Relaxed point defects in GaZn2BrSe3 (P1)

Each is one defect in a periodic cell, named by the atoms that it adds and removes. Nearby atoms may have rearranged, and its site needn't be the most stable one. Unless it was free, the lattice is the bulk crystal's, which may come from another functional.

One Br vacancy (Br7Ga8Se24Zn16, charge -1), relaxed in r2SCAN+rVV10:
55
Lattice="-5.5378 -3.7987 7.8287 -5.5382 3.7998 -7.8286 -0.0235 -11.942 -7.8323" pbc="T T T"
Zn -5.419 -4.026 -11.82
Ga -5.516 -8.013 -11.74
Se -4.042 -9.914 -11.525
Br -6.94 -4.102 -9.793
Se -6.846 -8.086 -9.707
Se -3.858 -5.587 -8.017
Zn -5.21 -7.58 -7.893
Br -9.662 -9.863 -7.842
Br -4.091 -9.807 -7.781
Br -4.124 -1.946 -7.755
Ga -5.425 0.11 -7.809
Se -6.743 -11.809 -5.991
Se -1.225 -11.814 -5.959
Se -6.75 -3.971 -5.966
Zn -8.145 -9.829 -5.923
Se -6.781 -7.816 -5.89
Se -1.36 -7.828 -5.877
Zn -8.291 -5.886 -5.858
Se -6.887 0.039 -5.858
Zn -2.633 -9.877 -5.825
Zn -2.902 -5.885 -5.805
Zn -8.152 -2.058 -5.778
Zn -2.617 -2.074 -5.738
Ga -5.579 -11.901 -3.892
Se -9.572 -9.83 -3.904
Se -4.156 -9.843 -3.862
Ga -5.555 -4.08 -3.897
Se -9.644 -1.988 -3.85
Zn -5.421 0.095 -3.89
Se -4.137 -2.031 -3.837
Se -4.038 -13.736 -3.689
Se -4.24 -6.046 -3.71
Se -9.531 -5.89 -3.736
Zn -5.96 -7.959 -3.543
Ga -7.664 -9.358 -2.095
Se -6.969 -11.777 -1.956
Br -6.918 0.027 -1.95
Br -1.41 0.031 -1.965
Ga -2.721 -9.958 -1.884
Se -6.899 -4.113 -1.852
Se -1.334 -4.125 -1.862
Zn -2.66 -2.086 -1.855
Zn -8.203 -2.06 -1.838
Zn -5.459 -11.594 -0.054
Se -4.15 -9.544 -0.044
Ga -5.437 -3.689 0.018
Se -9.705 -1.694 0.015
Se -4.15 -1.712 0.01
Br -4.154 -5.764 0.065
Se -6.791 -7.822 1.957
Se -6.904 -3.766 1.969
Zn -8.336 -1.667 2.043
Zn -2.805 -1.694 2.052
Zn -5.44 -3.702 3.936
Ga -5.495 -7.828 3.953

One Se vacancy (Br8Ga8Se23Zn16, charge +2), relaxed in r2SCAN+rVV10:
55
Lattice="-5.5378 -3.7987 7.8287 -5.5382 3.7998 -7.8286 -0.0235 -11.942 -7.8323" pbc="T T T"
Ga -5.628 -8.176 -11.771
Zn -5.476 -3.881 -11.805
Se -4.206 -6.046 -11.649
Se -4.025 -9.915 -11.516
Br -6.931 -4.083 -9.766
Se -6.915 -8.2 -9.692
Zn -5.019 -7.811 -8.273
Se -4.107 -5.69 -7.881
Br -9.558 -9.792 -7.846
Br -4.123 -1.93 -7.787
Ga -5.418 0.142 -7.82
Br -4.183 -9.934 -7.686
Se -6.744 -11.829 -6.007
Se -1.215 -11.84 -6.013
Se -6.704 -3.976 -5.982
Se -1.362 -7.828 -5.882
Se -6.872 0.06 -5.864
Zn -8.57 -10.411 -5.796
Zn -2.571 -9.898 -5.833
Zn -2.722 -5.792 -5.849
Zn -8.622 -5.364 -5.815
Zn -8.128 -2.018 -5.814
Zn -2.616 -2.044 -5.796
Ga -5.618 -11.957 -3.913
Ga -5.561 -3.935 -3.861
Se -9.613 -1.969 -3.871
Se -4.098 -1.97 -3.864
Zn -5.427 0.094 -3.886
Se -4.073 -9.927 -3.842
Se -3.968 -5.749 -3.757
Se -4.034 -13.709 -3.688
Se -9.573 -5.803 -3.692
Zn -4.994 -7.784 -3.356
Br -7.04 -7.787 -2.095
Br -6.916 0.049 -1.957
Se -6.944 -11.931 -1.891
Ga -8.199 -9.921 -1.895
Se -6.896 -4.092 -1.863
Se -1.351 -4.069 -1.858
Br -1.382 0.068 -1.948
Ga -2.618 -9.966 -1.838
Zn -8.199 -2.034 -1.842
Zn -2.665 -2.02 -1.841
Se -4.155 -9.531 -0.091
Zn -5.427 -11.574 0.023
Br -4.104 -5.729 0.025
Ga -5.422 -3.673 0.004
Se -9.692 -1.668 0.014
Se -4.183 -1.671 0.001
Se -6.703 -7.738 1.855
Se -6.855 -3.777 1.973
Zn -8.334 -1.794 2.017
Zn -2.835 -1.73 2.008
Ga -5.561 -7.72 3.961
Zn -5.418 -3.71 3.959

One Se vacancy (Br8Ga8Se23Zn16, charge -2), relaxed in r2SCAN+rVV10:
55
Lattice="-5.5378 -3.7987 7.8287 -5.5382 3.7998 -7.8286 -0.0235 -11.942 -7.8323" pbc="T T T"
Zn -5.434 -3.899 -11.817
Ga -5.567 -8.085 -11.746
Se -4.05 -9.903 -11.551
Br -7.007 -4.051 -9.848
Se -6.913 -8.097 -9.723
Ga -5.339 0.124 -7.864
Br -9.674 -9.844 -7.755
Br -4.112 -9.828 -7.782
Zn -5.412 -7.749 -7.788
Se -4.141 -5.712 -7.843
Br -4 -1.953 -7.779
Se -6.77 -3.885 -6.191
Se -6.795 -11.834 -5.989
Se -1.182 -11.802 -5.971
Se -6.929 -7.803 -5.874
Se -1.419 -7.762 -5.853
Zn -8.304 -5.709 -5.887
Zn -8.279 -2.034 -5.932
Se -6.807 0.022 -5.903
Zn -8.155 -9.883 -5.833
Zn -2.602 -9.882 -5.848
Zn -2.899 -5.692 -5.688
Zn -2.57 -1.983 -5.678
Ga -5.573 -11.936 -3.955
Zn -5.459 -7.688 -3.965
Se -9.664 -9.827 -3.854
Se -4.153 -9.844 -3.9
Zn -5.364 0.036 -3.891
Se -9.523 -5.81 -3.761
Ga -6.11 -3.826 -3.795
Se -9.493 -2.025 -3.814
Se -4.116 -2.034 -3.837
Se -4.003 -13.71 -3.656
Se -4.286 -5.665 -3.706
Br -6.898 -0.168 -2.024
Se -6.934 -11.921 -1.924
Ga -2.738 -9.93 -1.891
Br -6.959 -7.864 -1.929
Se -1.302 -4.069 -1.889
Zn -7.331 -2.779 -1.852
Ga -8.248 -9.923 -1.841
Zn -2.722 -2.045 -1.808
Br -1.292 -0.01 -1.834
Se -9.329 -1.929 -0.229
Se -4.181 -9.533 -0.068
Ga -5.736 -3.428 -0.092
Zn -5.46 -11.565 0.022
Br -4.276 -5.579 -0.001
Se -4.075 -1.612 0.111
Se -6.749 -7.752 1.895
Zn -8.356 -1.807 1.993
Zn -2.734 -1.759 2.057
Se -6.826 -3.735 2.18
Ga -5.472 -7.698 3.923
Zn -5.318 -3.801 4.058

One Zn vacancy (Br8Ga8Se24Zn15, charge -2), relaxed in r2SCAN+rVV10:
55
Lattice="-5.5378 -3.7987 7.8287 -5.5382 3.7998 -7.8286 -0.0235 -11.942 -7.8323" pbc="T T T"
Ga -5.532 -7.991 -11.735
Se -4.212 -5.939 -11.662
Se -4.059 -9.906 -11.54
Br -6.952 -4.113 -9.755
Se -6.928 -8.129 -9.744
Br -9.621 -9.865 -7.767
Br -4.101 -9.867 -7.761
Zn -5.435 -7.786 -7.818
Se -4.101 -5.779 -7.837
Br -4.108 -1.936 -7.782
Ga -5.425 0.115 -7.848
Se -6.781 -11.787 -5.957
Se -1.215 -11.805 -5.973
Se -6.727 -3.957 -6.008
Zn -2.527 -9.77 -5.867
Se -6.901 -7.826 -5.861
Zn -2.674 -5.973 -5.86
Se -6.88 0.06 -5.884
Zn -8.376 -5.808 -5.767
Zn -2.601 -2.061 -5.771
Zn -8.135 -2.05 -5.792
Zn -8.234 -9.869 -5.732
Se -1.185 -7.842 -5.65
Zn -5.439 -7.778 -3.959
Ga -5.526 -4.036 -3.956
Ga -5.579 -11.846 -3.895
Se -4.094 -9.864 -3.874
Se -4.12 -1.982 -3.865
Se -9.652 -1.947 -3.897
Zn -5.436 0.11 -3.904
Se -4.007 -5.86 -3.755
Se -4.054 -13.7 -3.702
Se -9.543 -5.872 -3.703
Br -6.939 -7.932 -1.952
Br -6.925 0.02 -1.96
Br -1.39 0.038 -1.978
Se -6.904 -11.935 -1.88
Ga -8.305 -9.991 -1.924
Se -6.87 -4.099 -1.9
Se -1.317 -4.08 -1.903
Zn -8.225 -2.078 -1.894
Zn -2.659 -2.068 -1.865
Ga -2.665 -9.874 -1.819
Se -4.148 -9.579 -0.009
Br -4.116 -5.735 0.027
Ga -5.419 -3.675 -0.023
Se -9.691 -1.694 -0.01
Se -4.144 -1.687 0.005
Zn -5.479 -11.591 0.143
Se -6.744 -7.765 1.883
Se -6.889 -3.743 1.936
Zn -8.348 -1.679 2.033
Zn -2.793 -1.663 2.045
Ga -5.437 -7.885 3.892
Zn -5.431 -3.679 3.906

One Ga vacancy (Br8Ga7Se24Zn16, charge -3), relaxed in r2SCAN+rVV10:
55
Lattice="-5.5378 -3.7987 7.8287 -5.5382 3.7998 -7.8286 -0.0235 -11.942 -7.8323" pbc="T T T"
Zn -5.358 -4.106 -11.857
Ga -5.522 -7.924 -11.758
Se -4.073 -9.888 -11.539
Br -6.947 -4.086 -9.82
Se -6.884 -8.111 -9.74
Se -4.071 -5.691 -7.911
Br -4.134 -9.861 -7.763
Zn -5.33 -7.619 -7.803
Br -4.123 -1.957 -7.798
Ga -5.396 0.11 -7.834
Br -9.588 -9.858 -7.744
Se -6.741 -11.804 -5.953
Se -1.228 -11.794 -5.991
Se -6.747 -3.976 -5.96
Zn -2.618 -9.829 -5.852
Se -1.328 -7.802 -5.888
Zn -2.923 -5.867 -5.911
Se -6.883 0.043 -5.895
Se -6.828 -7.886 -5.834
Zn -8.271 -5.935 -5.842
Zn -2.585 -2.084 -5.802
Zn -8.229 -9.883 -5.687
Zn -8.14 -2.07 -5.741
Se -4.114 -9.856 -3.871
Ga -5.495 -4.041 -3.933
Se -4.104 -1.973 -3.89
Zn -5.42 0.134 -3.931
Ga -5.656 -11.904 -3.789
Zn -5.526 -7.723 -3.78
Se -9.66 -1.982 -3.848
Se -4.029 -13.734 -3.728
Se -9.571 -9.87 -3.688
Se -9.546 -5.877 -3.737
Se -3.977 -5.833 -3.69
Br -6.904 0.036 -1.973
Br -1.405 0.026 -1.981
Se -6.987 -11.837 -1.93
Ga -2.706 -9.956 -1.876
Br -6.906 -7.772 -1.905
Se -6.87 -4.068 -1.895
Se -1.311 -4.091 -1.888
Zn -2.661 -2.071 -1.879
Zn -8.192 -2.045 -1.855
Zn -5.493 -11.61 -0.131
Se -4.107 -9.581 -0.017
Ga -5.429 -3.686 -0.005
Se -9.68 -1.694 0.014
Se -4.145 -1.709 -0.008
Br -4.12 -5.742 0.073
Se -6.745 -7.799 1.866
Se -6.897 -3.753 1.943
Zn -2.792 -1.663 2.04
Zn -8.327 -1.637 2.069
Ga -5.508 -7.853 3.879
Zn -5.432 -3.681 3.919

One interstitial Br atom (Br9Ga8Se24Zn16, charge +1), loosely relaxed in r2SCAN+rVV10:
57
Lattice="-5.5378 -3.7987 7.8287 -5.5382 3.7998 -7.8286 -0.0235 -11.942 -7.8323" pbc="T T T"
Zn -5.505 -4.028 -11.752
Ga -5.604 -8.149 -11.743
Se -4.157 -6.135 -11.681
Se -4.041 -9.949 -11.494
Br -6.992 -4.14 -9.759
Se -6.939 -8.213 -9.728
Se -4.182 -5.816 -7.863
Br -9.61 -9.93 -7.767
Br -4.126 -9.91 -7.775
Zn -5.464 -7.857 -7.791
Ga -5.495 0.095 -7.825
Br -4.31 -2.009 -7.712
Se -6.751 -11.864 -5.981
Se -1.176 -11.844 -5.997
Se -6.778 -4.021 -5.969
Zn -2.614 -9.946 -5.863
Se -1.355 -7.891 -5.875
Zn -2.754 -5.879 -5.882
Zn -2.563 -2.056 -5.921
Zn -8.17 -9.957 -5.805
Se -6.906 -7.894 -5.818
Zn -8.339 -5.908 -5.768
Zn -8.102 -2.055 -5.751
Se -6.906 0.044 -5.842
Ga -5.326 -3.953 -4.118
Zn -5.337 -7.822 -4.035
Ga -5.593 -11.96 -3.905
Se -4.084 -9.951 -3.881
Se -3.987 -1.932 -3.938
Zn -5.413 0.084 -3.93
Se -4.038 -13.769 -3.681
Se -9.665 -5.888 -3.739
Se -3.97 -5.867 -3.742
Br -1.345 0.027 -1.976
Se -6.918 -12.158 -1.885
Br -6.728 -8.488 -1.929
Se -1.381 -4.111 -1.897
Se -6.564 -3.478 -1.925
Zn -2.619 -2.04 -1.863
Zn -8.485 -1.836 -1.867
Br -6.881 0.005 -1.949
Ga -8.369 -10.269 -1.841
Ga -2.708 -10.027 -1.84
Br -6.991 -5.757 -1.731
Zn -5.402 -11.666 0.012
Se -4.108 -9.628 0.012
Se -4.039 -1.552 0.037
Br -4.047 -5.65 0.063
Se -9.796 -1.699 0.076
Ga -5.215 -3.543 0.187
Se -6.735 -7.794 1.782
Se -6.887 -3.736 1.895
Zn -8.372 -1.692 2.058
Zn -2.762 -1.676 2.097
Ga -5.604 -7.837 3.881
Se -4.169 -5.817 3.905
Zn -5.456 -3.713 3.889

One interstitial Br atom (Br9Ga8Se24Zn16, charge -1), relaxed in r2SCAN+rVV10:
57
Lattice="-5.5378 -3.7987 7.8287 -5.5382 3.7998 -7.8286 -0.0235 -11.942 -7.8323" pbc="T T T"
Ga -5.679 -8.139 -11.819
Se -4.217 -6.145 -11.727
Zn -5.4 -3.938 -11.744
Se -4.039 -9.849 -11.506
Se -6.966 -8.078 -9.759
Br -6.943 -4.058 -9.773
Zn -5.424 -7.761 -7.873
Br -9.655 -9.862 -7.765
Br -4.116 -9.848 -7.782
Se -4.056 -5.776 -7.842
Ga -5.461 0.222 -7.69
Br -4.439 -1.924 -7.617
Se -1.28 -11.896 -6.061
Se -6.734 -11.774 -5.956
Se -6.951 -7.805 -5.986
Se -6.749 -3.982 -6.013
Zn -2.599 -9.938 -5.865
Zn -8.176 -9.881 -5.818
Se -1.316 -7.894 -5.832
Zn -8.371 -5.776 -5.77
Zn -2.761 -5.911 -5.716
Zn -8.032 -1.998 -5.69
Se -6.857 0.143 -5.701
Zn -5.404 -7.764 -4.177
Ga -5.463 -3.868 -4.022
Se -3.962 -1.941 -3.969
Ga -5.574 -11.894 -3.892
Se -4.092 -9.862 -3.904
Se -9.659 -1.909 -3.881
Zn -5.331 0.089 -3.807
Se -4.041 -13.703 -3.675
Se -4.101 -5.841 -3.679
Se -9.417 -5.919 -3.57
Br -6.968 -8.387 -2.36
Se -6.864 -3.584 -2.141
Se -6.889 -12.117 -1.871
Ga -8.35 -10.249 -1.91
Zn -8.25 -1.681 -1.889
Br -1.406 0.033 -1.912
Br -6.847 0.299 -1.885
Ga -2.74 -9.886 -1.845
Se -1.29 -3.995 -1.773
Zn -2.728 -2.044 -1.846
Br -6.757 -6.126 -0.358
Ga -5.544 -3.904 -0.079
Zn -5.4 -11.557 0.022
Se -4.189 -9.478 -0.017
Br -3.632 -5.571 0.009
Se -4.253 -1.812 -0.01
Se -9.688 -1.611 0.053
Zn -7.932 -5.875 1.889
Se -6.886 -3.659 2.007
Zn -2.922 -1.741 1.991
Zn -8.328 -1.653 2.058
Se -6.663 -7.942 2.23
Zn -5.481 -3.656 3.963
Ga -5.377 -7.84 4.176

One interstitial Se atom (Br8Ga8Se25Zn16, charge -2), loosely relaxed in r2SCAN+rVV10:
57
Lattice="-5.5378 -3.7987 7.8287 -5.5382 3.7998 -7.8286 -0.0235 -11.942 -7.8323" pbc="T T T"
Ga -5.611 -8.109 -11.819
Zn -5.332 -3.942 -11.756
Se -4.159 -6.126 -11.662
Se -4.109 -9.98 -11.577
Se -6.884 -8.126 -9.771
Br -6.724 -3.991 -9.692
Br -9.587 -9.866 -7.786
Zn -5.41 -7.869 -7.817
Se -4.12 -5.852 -7.831
Br -4.24 -1.818 -7.755
Ga -5.537 0.193 -7.809
Br -4.218 -10.01 -7.625
Se -1.136 -11.935 -6.126
Zn -2.235 -9.813 -6.124
Se -6.737 -3.926 -6
Se -6.841 -11.881 -5.916
Se -6.891 -7.836 -5.891
Se -1.119 -7.706 -5.942
Zn -8.295 -5.824 -5.905
Zn -2.619 -2.07 -5.862
Se -7.023 0.12 -5.873
Zn -8.168 -9.9 -5.786
Zn -2.743 -5.856 -5.828
Zn -8.181 -2.031 -5.822
Se -3.521 -9.755 -4.13
Zn -5.252 -7.899 -4.098
Zn -5.516 0.072 -3.952
Ga -5.53 -4.009 -3.949
Se -4.138 -1.978 -3.936
Se -9.667 -1.937 -3.904
Se -9.491 -5.774 -3.763
Se -4.172 -13.573 -3.691
Ga -5.959 -11.867 -3.671
Se -4.029 -5.859 -3.741
Se -6.169 -9.657 -2.727
Ga -2.544 -9.837 -1.991
Br -1.39 -0.109 -2.033
Br -6.964 0.11 -1.985
Se -1.378 -4.112 -1.892
Se -6.899 -3.982 -1.946
Zn -2.745 -2.125 -1.91
Zn -8.226 -1.984 -1.898
Ga -8.219 -10.24 -1.779
Se -7.22 -12.529 -1.637
Br -7.348 -7.243 -1.363
Zn -5.403 -11.582 -0.233
Se -4.019 -9.562 -0.14
Br -4.154 -5.733 0.01
Ga -5.474 -3.68 -0.038
Se -9.731 -1.669 -0.048
Se -4.214 -1.691 -0.044
Se -6.723 -7.759 1.87
Se -6.919 -3.759 1.915
Zn -8.422 -1.721 1.988
Zn -2.947 -1.559 2.048
Ga -5.538 -7.79 3.918
Zn -5.424 -3.632 3.869

One interstitial Zn atom (Br8Ga8Se24Zn17, charge +2), relaxed in r2SCAN+rVV10:
57
Lattice="-5.5378 -3.7987 7.8287 -5.5382 3.7998 -7.8286 -0.0235 -11.942 -7.8323" pbc="T T T"
Ga -5.619 -8.08 -11.774
Zn -5.459 -3.927 -11.767
Se -4.062 -9.869 -11.528
Br -6.985 -4.027 -9.764
Se -6.951 -8.099 -9.739
Se -4.191 -5.679 -7.859
Br -9.628 -9.858 -7.79
Br -4.127 -9.824 -7.804
Zn -5.436 -7.764 -7.823
Br -4.152 -1.899 -7.819
Ga -5.437 0.188 -7.833
Se -6.76 -11.797 -6.02
Se -1.242 -11.799 -6.015
Se -6.693 -3.936 -5.986
Zn -2.651 -9.885 -5.874
Se -1.368 -7.817 -5.853
Se -6.901 0.096 -5.89
Zn -8.165 -9.887 -5.837
Se -6.889 -7.823 -5.846
Zn -2.875 -5.909 -5.845
Zn -2.722 -1.884 -5.823
Zn -8.209 -5.786 -5.686
Zn -8.049 -2.016 -5.694
Ga -5.611 -11.889 -3.953
Zn -5.361 -7.69 -4.026
Se -9.677 -9.823 -3.873
Se -4.152 -9.827 -3.885
Ga -5.508 -3.923 -3.903
Se -9.656 -1.909 -3.896
Se -4.129 -1.906 -3.865
Zn -5.474 0.17 -3.894
Se -4.05 -13.669 -3.679
Se -9.566 -5.82 -3.696
Se -3.996 -5.779 -3.698
Ga -2.671 -9.897 -1.968
Br -6.945 0.097 -1.958
Br -1.393 0.111 -1.973
Se -6.952 -11.927 -1.924
Br -6.955 -7.822 -1.937
Se -6.916 -4.037 -1.914
Se -1.362 -4.03 -1.882
Zn -8.232 -1.972 -1.858
Zn -2.657 -1.967 -1.881
Ga -8.341 -10.019 -1.844
Zn -5.496 -11.693 0.007
Se -4.034 -9.705 0.034
Br -4.096 -5.71 0
Ga -5.53 -3.525 -0.037
Se -9.735 -1.618 -0.018
Se -4.156 -1.639 -0.018
Zn -5.465 -7.778 0.084
Se -6.907 -3.687 1.941
Se -6.884 -7.713 2.014
Zn -2.847 -1.666 2.039
Zn -8.404 -1.629 2.012
Zn -5.461 -3.621 3.923
Ga -5.458 -7.723 4.019

One interstitial Ga atom (Br8Ga9Se24Zn16, charge +3), relaxed in r2SCAN+rVV10:
57
Lattice="-5.5378 -3.7987 7.8287 -5.5382 3.7998 -7.8286 -0.0235 -11.942 -7.8323" pbc="T T T"
Ga -5.626 -8.134 -11.816
Se -4.171 -6.102 -11.7
Zn -5.451 -3.961 -11.712
Se -4.039 -9.885 -11.509
Se -7.021 -8.106 -9.819
Br -6.895 -4.053 -9.709
Br -9.599 -9.877 -7.78
Br -4.052 -9.808 -7.841
Zn -5.738 -8.131 -7.824
Se -4.051 -5.892 -7.813
Br -4.027 -1.9 -7.752
Ga -5.653 0.512 -7.827
Se -1.228 -11.836 -6.056
Se -6.722 -11.806 -6.024
Se -6.653 -3.96 -5.997
Se -1.262 -7.889 -5.853
Zn -8.314 -5.723 -5.911
Zn -8.101 -2.066 -5.87
Se -6.9 0.075 -5.852
Zn -8.182 -9.947 -5.818
Zn -2.606 -9.91 -5.849
Se -6.975 -7.815 -5.82
Zn -2.677 -5.974 -5.617
Zn -2.552 -1.887 -5.524
Zn -5.215 -7.715 -4.245
Ga -5.56 -11.927 -3.968
Se -4.12 -9.849 -3.897
Ga -5.544 -3.98 -3.887
Se -9.577 -1.907 -3.901
Zn -5.446 0.163 -3.86
Se -9.521 -5.849 -3.768
Se -4.171 -1.943 -3.802
Se -4.002 -13.7 -3.663
Se -3.993 -5.815 -3.62
Ga -8.306 -10.273 -1.958
Br -7.036 -8.005 -2.026
Se -6.829 -12.068 -1.905
Ga -2.723 -9.869 -1.87
Se -6.885 -4.103 -1.867
Se -1.36 -4.062 -1.884
Zn -8.131 -2.025 -1.866
Br -1.372 0.041 -1.934
Br -6.928 0.09 -1.94
Zn -2.714 -1.981 -1.835
Se -4.182 -9.483 -0.056
Zn -5.319 -11.599 0.008
Ga -8.3 -7.697 -0.009
Br -4.134 -5.751 0.041
Ga -5.406 -3.67 0
Se -4.191 -1.661 0.019
Se -9.63 -1.594 -0.013
Se -6.816 -7.722 1.874
Se -6.848 -3.685 1.979
Zn -2.855 -1.673 2.038
Zn -8.338 -1.657 2.065
Zn -5.436 -3.634 3.97
Ga -5.287 -7.712 4.165

One interstitial Ga atom (Br8Ga9Se24Zn16, charge +1), relaxed in r2SCAN+rVV10:
57
Lattice="-5.5378 -3.7987 7.8287 -5.5382 3.7998 -7.8286 -0.0235 -11.942 -7.8323" pbc="T T T"
Ga -5.621 -8.113 -11.792
Zn -5.416 -3.957 -11.732
Se -4.044 -9.893 -11.498
Se -6.954 -8.112 -9.767
Br -6.943 -4.064 -9.758
Zn -5.431 -7.77 -7.879
Se -4.109 -5.736 -7.866
Br -9.635 -9.865 -7.782
Br -4.1 -9.828 -7.797
Ga -5.449 0.171 -7.744
Br -4.212 -1.943 -7.644
Se -6.747 -11.82 -5.985
Se -1.196 -11.835 -6.048
Se -6.922 -7.815 -5.961
Se -6.728 -3.964 -5.988
Zn -8.153 -9.897 -5.852
Zn -2.578 -9.903 -5.889
Se -1.304 -7.843 -5.845
Zn -2.786 -5.903 -5.813
Zn -8.341 -5.8 -5.838
Se -6.895 0.086 -5.796
Zn -8.086 -2.034 -5.719
Zn -2.614 -2.007 -5.625
Zn -5.326 -7.775 -4.202
Ga -5.49 -3.964 -3.957
Ga -5.576 -11.901 -3.924
Se -9.693 -9.907 -3.893
Se -4.082 -9.881 -3.919
Se -9.644 -1.958 -3.865
Se -4.118 -1.935 -3.777
Zn -5.451 0.147 -3.826
Se -4.031 -13.709 -3.681
Se -9.477 -5.874 -3.67
Se -4.027 -5.845 -3.703
Br -6.949 -8.197 -2.29
Br -1.365 0.046 -1.982
Se -6.886 -12.051 -1.891
Ga -8.343 -10.193 -1.883
Ga -2.718 -9.914 -1.872
Se -6.837 -3.895 -1.914
Br -6.934 0.133 -1.894
Se -1.321 -4.089 -1.805
Zn -2.617 -2.035 -1.804
Zn -8.257 -1.905 -1.843
Ga -6.785 -6.349 -0.331
Zn -5.382 -11.579 0.012
Se -4.168 -9.494 -0.044
Br -3.993 -5.553 0.024
Ga -5.394 -3.483 0
Se -9.72 -1.652 0.037
Se -4.118 -1.54 0.018
Se -6.875 -3.719 1.935
Se -6.77 -7.792 2.085
Zn -8.369 -1.664 2.055
Zn -2.812 -1.658 2.059
Zn -5.43 -3.671 3.911
Ga -5.43 -7.817 4.077

Br in place of one Se atom (Br9Ga8Se23Zn16, charge +1), relaxed in r2SCAN+rVV10:
56
Lattice="-5.5378 -3.7987 7.8287 -5.5382 3.7998 -7.8286 -0.0235 -11.942 -7.8323" pbc="T T T"
Zn -5.438 -3.942 -11.776
Ga -5.564 -8.05 -11.746
Se -4.038 -9.887 -11.528
Br -6.937 -4.076 -9.772
Se -6.91 -8.122 -9.739
Se -4.141 -5.72 -7.859
Br -9.637 -9.859 -7.788
Br -4.093 -9.884 -7.793
Zn -5.381 -7.787 -7.822
Br -4.124 -1.918 -7.793
Ga -5.406 0.147 -7.824
Se -6.737 -11.813 -6.006
Se -1.201 -11.79 -6.006
Se -6.728 -3.953 -5.978
Zn -8.139 -9.868 -5.868
Zn -2.623 -9.859 -5.853
Se -6.867 -7.816 -5.875
Se -1.335 -7.817 -5.868
Se -6.883 0.044 -5.867
Zn -8.312 -5.825 -5.843
Zn -2.77 -5.82 -5.844
Zn -8.143 -2.055 -5.752
Zn -2.631 -2.056 -5.791
Ga -5.597 -11.855 -3.92
Se -9.637 -9.839 -3.881
Se -4.114 -9.847 -3.873
Zn -5.441 -7.74 -3.947
Ga -5.506 -4.015 -3.936
Se -9.647 -1.961 -3.858
Se -4.135 -1.96 -3.874
Zn -5.435 0.145 -3.886
Se -4.075 -13.705 -3.652
Se -9.539 -5.833 -3.727
Se -3.994 -5.837 -3.723
Zn -2.547 -2.051 -2.054
Se -6.919 -11.914 -1.901
Ga -8.241 -9.928 -1.852
Ga -2.697 -9.937 -1.857
Br -6.94 -7.869 -1.942
Se -6.916 -4.071 -1.925
Se -1.327 -4.099 -1.877
Br -6.878 0.044 -1.921
Br -1.419 0.061 -1.95
Zn -8.212 -2.002 -1.843
Zn -5.39 -11.571 0.012
Se -4.134 -9.518 -0.035
Br -4.105 -5.745 0.023
Ga -5.564 -3.862 0.002
Br -4.114 -1.838 0.018
Se -9.714 -1.648 -0.001
Se -6.73 -7.742 1.862
Se -6.907 -3.737 1.972
Zn -8.37 -1.639 2.023
Zn -2.648 -1.675 2.263
Ga -5.508 -7.797 3.909
Zn -5.429 -3.699 3.937

Se in place of one Br atom (Br7Ga8Se25Zn16, charge -1), relaxed in r2SCAN+rVV10:
56
Lattice="-5.5378 -3.7987 7.8287 -5.5382 3.7998 -7.8286 -0.0235 -11.942 -7.8323" pbc="T T T"
Ga -5.562 -8.067 -11.755
Zn -5.409 -3.981 -11.787
Se -4.044 -9.918 -11.534
Br -6.944 -4.096 -9.785
Se -6.91 -8.136 -9.741
Se -4.13 -5.764 -7.871
Br -9.628 -9.865 -7.781
Br -4.087 -9.888 -7.784
Zn -5.383 -7.789 -7.82
Br -4.122 -1.93 -7.794
Ga -5.42 0.123 -7.832
Se -6.755 -11.817 -5.983
Se -1.222 -11.819 -5.988
Se -6.739 -3.962 -5.961
Se -1.333 -7.826 -5.868
Zn -2.799 -5.829 -5.853
Se -6.883 0.053 -5.878
Zn -8.153 -9.867 -5.822
Zn -2.617 -9.876 -5.832
Se -6.825 -7.851 -5.846
Zn -8.282 -5.878 -5.825
Zn -2.596 -2.056 -5.803
Zn -8.143 -2.046 -5.787
Ga -5.586 -11.869 -3.9
Se -9.639 -9.867 -3.853
Se -4.124 -9.843 -3.868
Ga -5.495 -4.009 -3.923
Se -9.644 -1.977 -3.871
Se -4.097 -1.97 -3.885
Zn -5.432 0.104 -3.906
Se -4.052 -13.714 -3.708
Zn -5.58 -7.734 -3.729
Se -4.007 -5.851 -3.746
Se -9.543 -5.846 -3.721
Br -6.922 0.043 -1.967
Br -1.388 0.037 -1.968
Se -6.945 -11.889 -1.914
Ga -2.712 -9.959 -1.867
Se -6.862 -4.066 -1.896
Se -1.33 -4.087 -1.886
Zn -2.664 -2.06 -1.87
Zn -8.2 -2.05 -1.861
Ga -8.088 -9.734 -1.838
Se -6.961 -7.729 -1.835
Zn -5.417 -11.587 -0.018
Se -4.116 -9.552 -0.016
Br -4.11 -5.733 0.039
Ga -5.419 -3.68 -0.009
Se -9.694 -1.685 -0.002
Se -4.155 -1.691 -0.008
Se -6.726 -7.765 1.851
Se -6.88 -3.751 1.946
Zn -8.342 -1.689 2.028
Zn -2.814 -1.691 2.028
Ga -5.52 -7.813 3.9
Zn -5.432 -3.7 3.925
